Relaxed surfaces of Ti10OsSb5 (I422)

Miller indices refer to the conventional cell with roughly a = 10.5 Å, c = 5.3 Å. A slab's termination, or an adsorbate's site, needn't be the most stable one. Unless it was free, the lattice is the bulk crystal's, which may come from another functional.

A (101) slab (3 Os, 15 Sb and 30 Ti atoms), relaxed in r2SCAN with the first 18 atoms held:
48
Lattice="7.8545 0 0 0.9006 7.8027 0 0 0 28.4661" pbc="T T F"
Ti 6.42 1.777 11.635
Sb 3.927 5.785 12.091
Ti 1.601 0.381 12.315
Ti 3.477 3.099 12.502
Sb 7.854 7 12.502
Ti 6.392 4.65 12.689
Sb 0.757 2.959 12.914
Ti 4.452 0.024 13.37
Ti 1.573 5.346 14.079
Sb 5.296 2.435 14.461
Ti 7.488 0.719 14.759
Ti 2.576 2.296 14.873
Os 6.954 6.197 14.873
Ti 4.48 5.039 14.986
Sb 3.027 7.413 15.284
Ti 7.516 3.642 15.667
Ti 4.619 0.172 16.375
Sb 2.126 4.179 16.831
Sb 5.7 7.369 7.358
Sb 0.814 0.94 7.549
Ti 5.216 4.788 7.937
Ti 3.384 1.873 7.965
Sb 2.468 4.507 8.117
Ti 8.178 6.334 8.319
Ti 6.23 1.573 8.798
Ti 3.353 7.007 9.197
Sb 7.092 4.015 9.798
Ti 1.479 2.31 10.02
Os 0.044 0.041 10.085
Ti 4.353 3.86 10.106
Ti 6.174 6.592 10.238
Sb 3.915 1.163 10.643
Ti 1.471 5.239 10.909
Ti 8.563 6.591 17.092
Sb 6.06 5.378 17.246
Ti 1.693 1.469 17.303
Ti 4.578 3.015 17.347
Sb 6.817 1.393 17.612
Ti 3.557 6.299 18.056
Ti 7.731 3.746 18.854
Sb 3.492 0.841 19.382
Ti 6.672 6.964 19.377
Ti 2.825 3.558 19.59
Os 5.106 4.456 19.587
Ti 0.619 0.899 19.689
Sb 1.338 5.932 20.118
Ti 5.852 2.206 20.249
Ti 4.099 6.164 20.815

A (101) slab (6 Os, 30 Sb and 60 Ti atoms), relaxed in r2SCAN:
96
Lattice="10.4517 0 0 0 11.7275 0 0 0 28.9221" pbc="T T F"
Sb 5.204 4.699 7.177
Ti 0.637 3.997 7.663
Sb 6.927 0.977 7.752
Sb 1.487 6.791 7.782
Ti 4.187 7.197 7.939
Ti 9.661 1.463 7.984
Ti 2.019 0.474 8.489
Ti 7.322 6.064 8.499
Ti 2.974 4.633 8.995
Ti 8.217 10.612 9.118
Sb 3.567 9.757 9.159
Sb 8.769 3.812 9.28
Ti 6.004 3.229 9.463
Ti 0.805 9.158 9.622
Os 10.441 11.588 9.584
Os 5.264 5.934 9.664
Ti 5.367 11.712 9.684
Ti 10.448 5.82 9.783
Ti 0.846 2.747 9.944
Ti 5.989 8.58 10.012
Sb 8.732 8.029 10.101
Sb 3.567 2.161 10.169
Ti 8.093 1.35 10.485
Ti 2.889 7.282 10.503
Ti 2.355 11.63 11.203
Ti 7.56 5.784 11.274
Sb 1.732 5.025 11.735
Sb 6.952 10.841 11.738
Ti 4.433 4.375 11.911
Sb 10.436 1.149 12.015
Ti 9.636 10.205 11.969
Ti 5.241 1.191 12.093
Sb 5.2 7.044 12.115
Ti 10.432 7.106 12.107
Ti 4.444 9.733 12.238
Ti 9.69 3.868 12.306
Sb 6.934 3.326 12.463
Sb 1.707 9.223 12.498
Ti 2.256 2.534 12.955
Ti 7.513 8.389 12.951
Ti 8.197 1.146 13.678
Ti 2.915 7.015 13.678
Sb 3.513 0.293 14.03
Sb 8.744 6.157 14.065
Ti 0.767 11.557 14.345
Os 10.403 2.421 14.417
Ti 6.019 5.634 14.352
Ti 5.233 2.411 14.451
Ti 0.008 8.279 14.471
Os 5.178 8.268 14.506
Ti 0.793 5.055 14.57
Ti 5.993 10.86 14.577
Sb 3.519 4.532 14.858
Sb 8.739 10.396 14.892
Ti 8.141 3.674 15.245
Ti 2.972 9.543 15.244
Ti 2.287 2.3 15.971
Ti 7.482 8.155 15.967
Sb 6.933 1.467 16.424
Sb 1.708 7.363 16.459
Ti 4.464 6.821 16.617
Ti 9.67 0.957 16.684
Ti 5.206 3.583 16.815
Sb 10.425 3.645 16.807
Ti 0.016 9.498 16.829
Sb 5.21 9.54 16.908
Ti 4.41 0.485 16.953
Ti 9.659 6.315 17.011
Sb 6.958 5.664 17.187
Sb 1.726 11.576 17.184
Ti 2.334 4.905 17.648
Ti 7.581 10.787 17.719
Ti 8.115 3.407 18.419
Ti 2.867 9.339 18.437
Sb 3.507 2.66 18.821
Sb 8.793 8.528 18.753
Ti 0.763 2.109 18.911
Ti 6.072 7.942 18.978
Ti 5.222 4.869 19.139
Ti 0.141 10.705 19.238
Ti 6.031 1.531 19.3
Os 0.039 4.756 19.259
Os 5.215 10.829 19.338
Ti 0.778 7.46 19.459
Sb 3.543 6.877 19.642
Ti 2.991 0.077 19.804
Sb 8.793 0.932 19.763
Ti 8.2 6.057 19.928
Ti 2.096 4.625 20.423
Ti 7.245 10.215 20.433
Ti 4.436 9.227 20.938
Ti 9.413 3.493 20.983
Sb 6.712 3.898 21.14
Sb 1.702 9.712 21.17
Ti 5.863 6.692 21.259
Sb 10.429 5.99 21.746

A (210) slab (5 Os, 25 Sb and 50 Ti atoms), relaxed in r2SCAN:
80
Lattice="5.3194 0 0 0 23.3707 0 0 0 27.4861" pbc="T T F"
Sb 1.471 0.836 6.717
Ti 4.12 1.433 7.494
Sb 4.108 14.185 8.289
Sb 3.417 19.577 8.699
Ti 2.899 22.859 8.842
Sb 4.118 3.782 8.889
Ti 0.598 20.841 8.97
Os 0.185 23.28 9.049
Ti 1.524 2.18 9.217
Ti 0.06 11.91 9.34
Ti 2.81 11.944 9.35
Ti 4.06 16.777 9.299
Ti 4.148 6.57 9.466
Sb 4.064 9.453 9.585
Ti 1.508 14.663 9.755
Ti 1.441 17.951 10.006
Sb 1.465 6.91 10.463
Ti 4.076 1.465 10.596
Ti 3.939 21.522 10.892
Ti 4.018 13.863 11.175
Ti 2.805 4.627 11.299
Ti 0.054 4.653 11.303
Ti 1.346 9.66 11.297
Os 2.713 16.317 11.338
Ti 1.421 23.005 11.264
Sb 1.303 20.223 11.531
Sb 1.42 12.482 11.571
Sb 0.047 16.242 11.626
Ti 4.06 18.742 11.645
Ti 4.107 7.74 11.866
Sb 1.421 2.347 11.99
Ti 4.118 11.052 11.995
Sb 4.032 23.348 13.008
Ti 1.432 18.014 13.224
Ti 1.355 7.026 13.278
Ti 1.488 14.633 13.334
Ti 4.023 2.726 13.466
Sb 4.073 5.522 13.581
Os 0.119 9.348 13.743
Sb 2.783 9.348 13.743
Ti 2.675 21.034 13.743
Ti 5.294 21.034 13.743
Sb 4.073 13.174 13.905
Ti 4.023 15.97 14.02
Ti 1.488 4.063 14.152
Ti 1.355 11.67 14.208
Ti 1.432 0.682 14.262
Sb 4.032 18.719 14.478
Ti 4.118 7.645 15.491
Sb 1.421 16.349 15.496
Ti 4.107 10.957 15.62
Ti 4.06 23.326 15.841
Sb 0.047 2.454 15.86
Sb 1.42 6.214 15.915
Sb 1.303 21.844 15.956
Os 2.713 2.38 16.148
Ti 1.346 9.037 16.189
Ti 0.054 14.043 16.183
Ti 2.805 14.07 16.187
Ti 1.421 19.062 16.222
Ti 4.018 4.833 16.311
Ti 3.939 20.546 16.594
Ti 4.076 17.231 16.89
Sb 1.465 11.787 17.023
Ti 1.441 0.745 17.48
Ti 1.508 4.034 17.731
Sb 4.064 9.244 17.902
Ti 4.148 12.126 18.02
Ti 0.06 6.786 18.146
Ti 2.81 6.753 18.136
Ti 4.06 1.92 18.187
Ti 1.524 16.516 18.269
Os 0.185 18.787 18.437
Ti 0.598 21.226 18.516
Sb 4.118 14.915 18.598
Ti 2.899 19.209 18.644
Sb 3.417 22.49 18.787
Sb 4.108 4.512 19.197
Ti 4.12 17.264 19.993
Sb 1.471 17.86 20.769

A (100) slab (2 Os, 10 Sb and 20 Ti atoms), relaxed in r2SCAN:
32
Lattice="5.3194 0 0 0 10.4517 0 0 0 24.4888" pbc="T T F"
Ti 3.919 0.736 7.658
Ti 1.4 9.716 7.658
Sb 4.005 3.452 7.829
Sb 1.314 7 7.829
Ti 1.303 2.183 8.751
Ti 4.017 8.269 8.751
Os 0 0 9.516
Ti 0 5.226 9.572
Ti 2.66 5.226 9.568
Sb 2.66 0 9.917
Ti 4.059 2.305 10.46
Ti 1.26 8.147 10.46
Sb 1.337 3.487 11.246
Sb 3.982 6.965 11.246
Ti 1.255 0.805 12.097
Ti 4.064 9.646 12.097
Ti 3.915 4.42 12.392
Ti 1.405 6.031 12.392
Sb 3.997 1.739 13.243
Sb 1.323 8.712 13.243
Ti 1.4 2.921 14.028
Ti 3.92 7.53 14.028
Sb 0 5.226 14.571
Ti 0 0 14.921
Ti 2.66 0 14.916
Os 2.66 5.226 14.973
Ti 3.962 3.043 15.738
Ti 1.357 7.408 15.738
Sb 1.346 1.774 16.66
Sb 3.974 8.678 16.66
Ti 1.259 4.49 16.831
Ti 4.06 5.962 16.831

A (001) slab (4 Os, 20 Sb and 40 Ti atoms), relaxed in r2SCAN with the first 28 atoms held:
64
Lattice="10.4517 0 0 0 10.4517 0 0 0 25.3388" pbc="T T F"
Sb 6.931 1.705 11.34
Ti 4.445 2.944 11.298
Sb 1.705 3.52 11.34
Ti 7.507 4.445 11.298
Ti 2.944 6.007 11.298
Sb 8.746 6.931 11.34
Ti 6.007 7.507 11.298
Sb 3.52 8.746 11.34
Ti 2.281 0.781 11.381
Ti 9.671 2.281 11.381
Ti 0.781 8.17 11.381
Ti 8.17 9.671 11.381
Os 0 0 12.669
Ti 5.226 0 12.669
Ti 0 5.226 12.669
Sb 5.226 5.226 12.669
Ti 8.17 0.781 13.958
Sb 3.52 1.705 13.999
Ti 0.781 2.281 13.958
Ti 6.007 2.944 14.04
Sb 8.746 3.52 13.999
Ti 2.944 4.445 14.04
Ti 7.507 6.007 14.04
Sb 1.705 6.931 13.999
Ti 4.445 7.507 14.04
Ti 9.671 8.17 13.958
Sb 6.931 8.746 13.999
Ti 2.281 9.671 13.958
Sb 5.226 5.226 7.193
Ti 5.226 0 7.509
Ti 0 5.226 7.509
Sb 3.421 1.78 8.55
Sb 8.671 3.421 8.55
Sb 1.78 7.031 8.55
Sb 7.031 8.671 8.55
Ti 5.903 2.971 8.802
Ti 2.971 4.549 8.802
Ti 7.48 5.903 8.802
Ti 4.549 7.48 8.802
Ti 7.936 0.776 8.906
Ti 0.776 2.515 8.906
Ti 9.676 7.936 8.906
Ti 2.515 9.676 8.906
Sb 0 0 9.812
Ti 5.226 0 9.952
Ti 0 5.226 9.952
Os 5.226 5.226 9.979
Sb 0 0 15.186
Ti 5.226 0 15.465
Ti 0 5.226 15.465
Os 5.226 5.226 15.513
Ti 4.471 3.054 16.376
Ti 7.397 4.471 16.376
Ti 3.054 5.98 16.376
Ti 5.98 7.397 16.376
Ti 2.137 0.721 16.584
Ti 9.731 2.137 16.584
Ti 0.721 8.315 16.584
Ti 8.315 9.731 16.584
Sb 6.925 1.717 16.775
Sb 1.717 3.527 16.775
Sb 8.735 6.925 16.775
Sb 3.527 8.735 16.775
Os 0 0 17.836

A (112) slab (5 Os, 25 Sb and 50 Ti atoms), relaxed in r2SCAN with the first 30 atoms held:
80
Lattice="7.8545 0 0 0 14.7809 0 0 0 27.5092" pbc="T T F"
Sb 6.954 0 11.798
Os 6.954 7.39 11.798
Sb 3.027 8.674 11.798
Sb 3.027 13.498 11.798
Ti 4.48 6.329 12.278
Ti 4.452 1.061 12.355
Sb 5.296 3.695 12.615
Ti 5.519 9.556 12.652
Ti 5.491 12.615 12.729
Ti 2.576 3.695 13.05
Ti 2.576 11.086 13.05
Ti 7.488 2.166 13.448
Ti 7.516 5.225 13.37
Sb 7.711 11.086 13.484
Ti 0.701 8.451 13.744
Ti 0.673 13.72 13.822
Os 6.053 0 14.301
Sb 2.126 1.283 14.301
Sb 2.126 6.107 14.301
Sb 6.053 7.39 14.301
Ti 3.579 13.72 14.78
Ti 3.551 8.451 14.858
Sb 4.395 11.086 15.118
Ti 4.619 2.166 15.154
Ti 4.591 5.225 15.232
Ti 1.676 3.695 15.552
Ti 1.676 11.086 15.552
Ti 6.615 12.615 15.873
Sb 6.81 3.695 15.987
Ti 6.587 9.556 15.95
Sb 7.001 3.637 7.566
Ti 6.184 0.839 7.779
Ti 4.458 11.935 8.093
Ti 4.377 3.707 8.203
Ti 7.277 12.764 8.158
Sb 1.679 11.076 8.314
Ti 1.24 2.145 8.714
Ti 1.33 5.112 8.73
Sb 7.747 7.5 9.007
Ti 2.354 13.726 8.976
Sb 3.861 6.209 9.144
Ti 2.423 8.538 9.082
Os 0.043 14.778 9.197
Sb 3.821 1.283 9.31
Ti 5.245 13.729 9.871
Ti 6.328 2.243 10.131
Ti 6.391 5.275 10.108
Ti 5.345 8.399 10.094
Sb 6.14 11.072 10.147
Ti 3.425 3.763 10.528
Ti 3.435 11.074 10.463
Ti 0.551 9.533 10.928
Ti 0.561 12.544 10.874
Sb 0.68 3.697 11.092
Ti 1.487 6.391 11.242
Ti 1.628 1.094 11.33
Ti 7.641 1.056 16.272
Ti 7.687 6.331 16.289
Sb 1.262 13.521 16.673
Sb 1.242 8.707 16.818
Sb 5.144 14.734 16.78
Os 5.192 7.454 16.881
Ti 2.639 1.075 17.262
Ti 2.622 6.283 17.365
Ti 3.773 9.512 17.617
Sb 3.511 3.684 17.656
Ti 3.669 12.524 17.683
Ti 0.704 3.619 18.101
Ti 0.928 11.277 18.142
Ti 5.686 5.332 18.244
Ti 5.69 2.051 18.382
Ti 6.722 8.299 18.526
Sb 6.015 11.089 18.549
Ti 6.928 13.711 18.578
Os 4.021 0.066 19.239
Sb 0.364 6.029 19.201
Sb 4.187 7.399 19.448
Sb 0.289 1.289 19.468
Ti 1.899 13.713 19.509
Ti 2.992 1.921 19.933

A (310) slab (4 Os, 20 Sb and 40 Ti atoms), relaxed in r2SCAN with the first 31 atoms held:
64
Lattice="5.3194 0 0 2.6597 16.5256 0 0 0 29.264" pbc="T T F"
Ti 3.948 6.63 11.679
Sb 3.99 9.411 11.999
Sb 3.99 3.879 12.068
Os 0 0 12.573
Sb 2.66 0 12.573
Ti 1.289 2.411 12.553
Ti 3.948 14.114 12.592
Sb 1.33 7.115 13.146
Sb 6.649 12.647 13.077
Ti 6.608 9.896 13.466
Ti 4.031 1.917 14.035
Ti 4.031 11.378 13.96
Ti 2.66 4.958 14.225
Ti 5.319 4.958 14.225
Ti 4.031 7.998 14.415
Ti 6.69 15.063 14.49
Ti 1.289 0.02 14.984
Sb 1.33 2.8 15.304
Sb 3.99 13.794 15.373
Ti 1.289 7.504 15.897
Sb 2.66 9.915 15.878
Os 5.319 9.915 15.878
Ti 6.608 12.327 15.858
Sb 3.99 6.036 16.382
Sb 3.99 0.505 16.452
Ti 3.948 3.286 16.771
Ti 1.371 4.768 17.265
Ti 4.031 11.833 17.34
Ti 2.66 14.873 17.53
Ti 5.319 14.873 17.53
Ti 1.371 1.388 17.72
Sb 4.039 7.241 6.955
Ti 1.375 7.981 7.649
Sb 6.703 10.43 8.739
Ti 5.466 6.23 9.207
Ti 4.109 8.965 9.23
Os 2.766 6.611 9.377
Sb 0.877 2.779 9.464
Ti 3.29 4.221 9.456
Sb 3.991 13.845 9.775
Ti 1.238 0.031 10.32
Ti 1.362 8.343 10.667
Ti 4.093 1.44 10.814
Ti 2.686 11.623 10.909
Ti 5.332 11.597 10.899
Ti 6.726 14.632 11.046
Ti 1.274 5.052 11.317
Ti 4.004 8.469 17.844
Ti 6.551 9.954 18.343
Sb 1.318 7.147 18.605
Sb 6.687 12.75 18.657
Sb 5.308 3.407 19.092
Ti 3.952 5.84 19.218
Ti 3.927 0.95 19.269
Os 2.646 3.236 19.386
Ti 4.07 13.22 19.606
Sb 3.986 15.979 19.839
Sb 3.931 10.436 19.934
Ti 1.378 5.282 20.741
Ti 2.693 8.059 20.69
Ti 5.254 8.089 20.673
Ti 1.272 1.967 20.919
Ti 3.985 3.432 21.397
Sb 3.989 6.058 22.122

A (211) slab (3 Os, 15 Sb and 30 Ti atoms), relaxed in r2SCAN with the first 19 atoms held:
48
Lattice="7.8545 0 0 -2.7019 10.5349 0 0 0 24.9565" pbc="T T F"
Ti 2.679 10.132 10.584
Ti 4.452 2.925 10.882
Ti -0.367 4.478 10.861
Sb 6.954 1.783 11.247
Ti 1.676 7.051 11.247
Sb -1.044 7.361 11.552
Sb 2.126 4.467 12.088
Ti 4.619 5.694 12.058
Ti -2.14 10.136 12.138
Sb 3.027 0.883 12.162
Sb 3.495 8.525 12.698
Os 6.053 3.567 13.003
Ti 0.775 8.834 13.003
Ti 5.491 0.928 13.444
Ti 0.673 2.481 13.423
Ti -0.2 5.698 13.612
Ti 3.579 3.164 14.095
Ti 2.651 6.491 14.393
Ti 5.687 8.045 14.372
Sb -1.645 8.768 7.518
Ti 1.249 1.124 7.691
Ti 3.692 10.005 7.779
Sb 0.672 3.94 7.899
Ti 3.335 3.407 8.044
Sb 3.991 0.909 8.474
Sb 2.08 7.926 8.629
Ti 6.398 2.309 8.678
Ti -0.345 6.619 8.84
Sb 5.228 5.044 9.139
Ti 2.51 5.305 9.543
Os -2.61 10.511 9.479
Ti 4.663 7.876 9.807
Ti -0.167 9.448 9.933
Ti 1.643 2.279 10.118
Sb 5.115 5.393 14.687
Ti 2.61 0.1 14.751
Sb 7.707 0.363 15.062
Ti 6.538 3.169 15.446
Ti 2.848 9.157 15.588
Sb 0.335 8.015 15.653
Sb 1.163 4.523 15.928
Ti 1.76 1.933 16.234
Sb 4.462 1.514 16.361
Os 4.296 7.218 16.554
Ti 3.843 4.358 16.77
Ti -1.227 6.035 16.79
Ti -2.056 9.035 16.938
Ti 2.156 6.762 17.388

A (321) slab (4 Os, 20 Sb and 40 Ti atoms), relaxed in r2SCAN with the first 32 atoms held:
64
Lattice="7.8545 0 0 3.3513 14.5324 0 0 0 23.9442" pbc="T T F"
Sb 2.126 7.415 9.895
Ti 3.477 2.957 10.063
Os 5.153 10.223 10.063
Ti 6.754 12.438 10.139
Ti 7.516 6.165 10.182
Ti 1.435 0.367 10.31
Sb 8.612 3.331 10.284
Ti 7.627 9.271 10.733
Ti 9.605 13.397 10.705
Sb 5.296 4.737 11.115
Ti 4.591 7.768 11.128
Ti 6.42 1.836 11.178
Ti 2.679 10.096 11.22
Ti 2.576 5.111 11.336
Sb 4.252 12.378 11.336
Sb 3.927 0.653 11.504
Sb 8.179 11.725 12.441
Os 0 0 12.608
Ti 1.676 7.266 12.608
Ti 1.601 2.215 12.684
Ti 5.715 10.475 12.727
Sb 6.81 7.64 12.829
Ti 7.488 4.676 12.855
Ti 4.452 3.174 13.251
Ti 5.825 13.58 13.278
Ti 4.619 6.146 13.723
Sb 3.495 9.047 13.66
Ti 2.789 12.078 13.674
Ti 8.732 14.405 13.766
Sb 6.954 2.155 13.881
Ti 8.63 9.421 13.881
Sb 2.126 4.962 14.049
Sb 3.842 3.391 7.262
Sb 9.316 10.389 7.494
Ti 8.544 7.657 7.651
Sb 5.897 13.599 7.681
Os 7.214 5.558 7.819
Ti 1.587 1.893 7.977
Ti 6.457 10.771 8.015
Ti 8.56 12.812 8.241
Ti 1.678 4.963 8.281
Sb 7.004 0.45 8.445
Sb 6.048 8.012 8.479
Ti 3.656 9.128 8.456
Ti 6.337 3.391 8.608
Ti 4.307 0.944 8.737
Ti 4.49 5.722 8.726
Ti 3.629 12.133 8.676
Ti 0.525 0.114 15.13
Ti 7.682 6.498 15.175
Ti 7.809 11.455 15.217
Os 5.825 4.289 15.291
Ti 5.802 9.014 15.258
Sb 5.105 11.884 15.47
Ti 2.573 7.378 15.61
Ti 8.218 3.695 15.721
Ti 6.805 14.133 15.691
Ti 2.636 10.552 15.948
Ti 5.294 1.888 16.032
Ti 3.577 4.435 16.248
Sb 9.455 13.395 16.315
Sb 2.406 1.925 16.432
Sb 5.126 6.65 16.569
Sb 8.319 8.951 16.641

A (411) slab (5 Os, 25 Sb and 50 Ti atoms), relaxed in r2SCAN with the first 24 atoms held:
80
Lattice="10.8759 0 0 1.1194 11.6739 0 0 0 25.2192" pbc="T T F"
Sb 10.46 8.063 10.725
Ti 2.511 4.438 10.876
Sb 3.071 10.275 10.876
Ti 7.439 8.756 11.004
Ti 6.447 1.562 11.927
Os 0 0 12.02
Ti 0.56 5.837 12.02
Sb 3.487 2.211 12.171
Ti 9.578 10.45 12.39
Ti 4.798 8.785 12.455
Ti 8.64 4.094 12.57
Sb 3.174 6.507 12.568
Sb 6.87 6.566 12.616
Ti 1.344 9.023 12.649
Ti 5.307 4.244 12.693
Ti 0.526 2.579 12.759
Sb 6.557 10.861 13.013
Sb 8.925 1.399 13.164
Ti 9.484 7.236 13.164
Ti 3.536 11.554 13.293
Ti 2.545 4.36 14.215
Os 6.973 2.798 14.308
Ti 7.533 8.635 14.308
Sb 10.46 5.01 14.459
Sb 1.304 8.616 7.523
Ti 9.438 11.564 7.553
Os 9.004 5.808 7.668
Ti 4.059 7.876 7.717
Sb 10.828 0.992 7.855
Sb 3.865 1.124 7.896
Ti 6.608 4.9 8.011
Ti 9.195 3.483 8.117
Sb 6.908 7.667 8.057
Ti 6.635 10.452 8.124
Ti 3.249 10.662 8.234
Ti 1.692 3.146 8.277
Sb 3.426 5.293 8.334
Ti 9.422 8.795 8.321
Ti 6.539 1.628 8.621
Ti 11.334 5.979 8.691
Os 5.022 8.986 9.573
Ti 4.501 3.105 9.741
Ti 11.442 10.48 9.693
Ti 8.615 6.075 10.033
Ti 2.51 7.658 10.049
Sb 8.486 11.108 9.999
Ti 1.618 1.298 10.241
Ti 5.344 6.316 10.24
Ti 9.221 1.465 10.373
Sb 7.093 3.715 10.359
Sb 10.751 3.797 10.39
Ti 5.56 11.567 10.471
Ti 4.526 1.573 14.675
Ti 4.786 6.929 14.83
Ti 11.772 11.57 14.801
Sb 10.209 9.24 14.86
Sb 3.002 9.366 14.864
Ti 7.208 0.124 14.99
Ti 1.443 7.032 15.009
Ti 7.516 5.389 15.093
Sb 1.533 2.011 15.23
Sb 4.979 4.204 15.389
Ti 5.601 9.999 15.479
Ti 9.41 2.668 15.583
Ti 9.523 7.048 16.459
Ti 3.465 11.48 16.599
Ti 6.757 2.651 16.799
Os 3.121 5.602 16.777
Sb 6.639 7.741 16.873
Ti 8.336 9.918 16.908
Ti 0.741 4.431 16.958
Ti 1.05 9.804 16.992
Ti 3.286 2.881 17.141
Sb 5.055 0.423 17.234
Ti 3.671 8.071 17.163
Sb 8.961 0.428 17.262
Ti 0.586 1.535 17.683
Sb 8.607 4.557 17.676
Ti 5.416 5.393 17.703
Sb 1.11 7.117 17.904

A (001) slab (8 Os, 40 Sb and 80 Ti atoms), relaxed in r2SCAN with the first 56 atoms held:
128
Lattice="14.7809 0 0 0 14.7809 0 0 0 25.3388" pbc="T T F"
Ti 9.556 1.061 11.298
Sb 3.695 1.283 11.34
Ti 6.329 2.166 11.298
Sb 8.674 3.695 11.34
Sb 13.498 3.695 11.34
Ti 1.061 5.225 11.298
Sb 3.695 6.107 11.34
Ti 12.615 6.329 11.298
Ti 2.166 8.451 11.298
Sb 11.086 8.674 11.34
Ti 13.72 9.556 11.298
Sb 1.283 11.086 11.34
Sb 6.107 11.086 11.34
Ti 8.451 12.615 11.298
Sb 11.086 13.498 11.34
Ti 5.225 13.72 11.298
Ti 12.615 1.061 11.381
Ti 1.061 2.166 11.381
Ti 6.329 5.225 11.381
Ti 9.556 6.329 11.381
Ti 5.225 8.451 11.381
Ti 8.451 9.556 11.381
Ti 13.72 12.615 11.381
Ti 2.166 13.72 11.381
Os 0 0 12.669
Sb 7.39 0 12.669
Ti 3.695 3.695 12.669
Ti 11.086 3.695 12.669
Sb 0 7.39 12.669
Os 7.39 7.39 12.669
Ti 3.695 11.086 12.669
Ti 11.086 11.086 12.669
Ti 2.166 1.061 13.958
Ti 5.225 1.061 14.04
Sb 11.086 1.283 13.999
Ti 8.451 2.166 14.04
Ti 13.72 2.166 13.958
Sb 1.283 3.695 13.999
Sb 6.107 3.695 13.999
Ti 8.451 5.225 13.958
Ti 13.72 5.225 14.04
Sb 11.086 6.107 13.999
Ti 2.166 6.329 14.04
Ti 5.225 6.329 13.958
Ti 9.556 8.451 13.958
Ti 12.615 8.451 14.04
Sb 3.695 8.674 13.999
Ti 1.061 9.556 14.04
Ti 6.329 9.556 13.958
Sb 8.674 11.086 13.999
Sb 13.498 11.086 13.999
Ti 1.061 12.615 13.958
Ti 6.329 12.615 14.04
Sb 3.695 13.498 13.999
Ti 9.556 13.72 14.04
Ti 12.615 13.72 13.958
Sb 7.323 0.013 7.22
Ti 3.721 3.13 7.454
Ti 4.145 11.072 7.461
Os 14.777 14.755 7.48
Sb 3.658 8.551 8.394
Sb 6.196 3.721 8.529
Sb 11.117 6.106 8.512
Sb 8.65 11.021 8.544
Sb 11.086 1.254 8.604
Sb 1.204 3.683 8.557
Sb 13.499 11.068 8.573
Ti 2.044 1.031 8.66
Ti 13.758 1.979 8.734
Ti 0.987 12.749 8.694
Sb 3.671 13.527 8.705
Ti 5.194 1.127 8.768
Ti 6.127 9.749 8.842
Ti 6.313 12.661 8.769
Ti 9.44 13.712 8.812
Ti 12.762 13.771 8.757
Ti 8.419 2.061 8.908
Ti 5.081 6.204 8.937
Ti 1.03 9.46 8.917
Ti 8.565 5.132 8.956
Ti 13.795 5.368 8.978
Ti 2.099 6.287 8.961
Ti 12.719 8.408 8.981
Ti 9.682 8.496 8.955
Os 0.036 7.409 9.842
Sb 7.364 7.416 9.842
Ti 3.707 3.703 9.925
Ti 11.046 3.692 9.864
Ti 3.703 10.988 9.938
Ti 11.064 11.061 9.874
Os 7.522 14.686 9.983
Sb 0.027 14.776 10.134
Sb 7.418 7.395 15.205
Ti 11.097 3.688 15.414
Os 0.131 7.485 15.356
Ti 11.093 11.183 15.401
Ti 3.655 3.699 15.475
Ti 3.673 11.11 15.465
Os 7.427 14.762 15.497
Sb 14.754 14.756 15.497
Ti 9.489 1.103 16.378
Ti 12.471 1.187 16.402
Ti 6.404 2.023 16.36
Ti 1.174 2.258 16.383
Ti 1.028 5.329 16.431
Ti 8.421 12.711 16.422
Ti 2.291 13.675 16.384
Ti 5.329 13.763 16.358
Ti 2.049 8.46 16.527
Ti 13.518 12.422 16.497
Ti 6.368 5.411 16.605
Ti 12.585 6.263 16.571
Ti 5.372 8.4 16.582
Sb 11.062 8.645 16.633
Ti 8.378 9.423 16.645
Ti 13.704 9.51 16.57
Sb 3.696 6.136 16.735
Ti 9.435 6.359 16.679
Sb 3.727 1.284 16.827
Sb 8.594 3.707 16.782
Sb 13.586 3.669 16.81
Sb 6.108 11.103 16.765
Sb 1.259 11.15 16.795
Sb 11.049 13.62 16.944
Ti 11.111 4.261 17.884
Os 7.387 7.416 17.859
Ti 11.535 11.099 17.878
Sb 14.713 7.378 18.119

A (110) slab (4 Os, 20 Sb and 40 Ti atoms), relaxed in r2SCAN:
64
Lattice="5.3194 0 0 0 14.7809 0 0 0 29.4809" pbc="T T F"
Sb 1.324 8.614 7.234
Sb 1.336 13.557 7.234
Ti 0.066 11.106 7.615
Ti 2.594 11.065 7.615
Ti 3.892 8.465 8.85
Ti 4.087 13.707 8.85
Ti 1.381 0.897 8.987
Ti 1.279 6.493 8.987
Sb 1.33 3.695 9.372
Sb 3.99 11.086 9.896
Ti 1.358 9.625 9.957
Ti 1.301 12.546 9.957
Ti 4.084 2.045 10.076
Ti 3.895 5.345 10.076
Os 0.016 0.056 10.836
Os 2.644 7.335 10.836
Sb 5.298 7.495 11.122
Sb 2.681 14.676 11.122
Ti 1.332 2.217 11.975
Ti 1.328 5.174 11.975
Ti 3.942 9.613 12.228
Ti 4.037 12.559 12.228
Sb 3.99 3.695 12.298
Sb 1.33 11.086 12.357
Ti 4.068 1.041 13.219
Ti 3.911 6.35 13.219
Ti 1.368 8.491 13.29
Ti 1.292 13.68 13.29
Sb 1.359 1.291 14.651
Ti 2.662 3.71 14.71
Ti 5.317 3.68 14.71
Sb 1.301 6.1 14.651
Sb 3.96 8.681 14.83
Ti 0.002 11.071 14.771
Ti 2.658 11.101 14.771
Sb 4.019 13.49 14.83
Ti 3.951 1.101 16.191
Ti 4.028 6.289 16.191
Ti 1.252 8.431 16.262
Ti 1.408 13.74 16.262
Sb 3.99 3.695 17.124
Sb 1.33 11.086 17.183
Ti 1.377 2.222 17.253
Ti 1.283 5.168 17.253
Ti 3.988 9.607 17.506
Ti 3.991 12.564 17.506
Sb 0.021 0.105 18.359
Sb 2.638 7.286 18.359
Os 5.303 7.446 18.645
Os 2.676 14.725 18.645
Ti 1.235 9.436 19.405
Ti 1.425 12.736 19.405
Ti 3.961 2.235 19.524
Ti 4.018 5.156 19.524
Sb 1.33 3.695 19.585
Sb 3.99 11.086 20.109
Ti 3.939 8.288 20.494
Ti 4.04 13.883 20.494
Ti 1.427 1.074 20.631
Ti 1.233 6.316 20.631
Ti 2.725 3.675 21.866
Ti 5.254 3.716 21.866
Sb 3.996 1.224 22.247
Sb 3.983 6.167 22.247
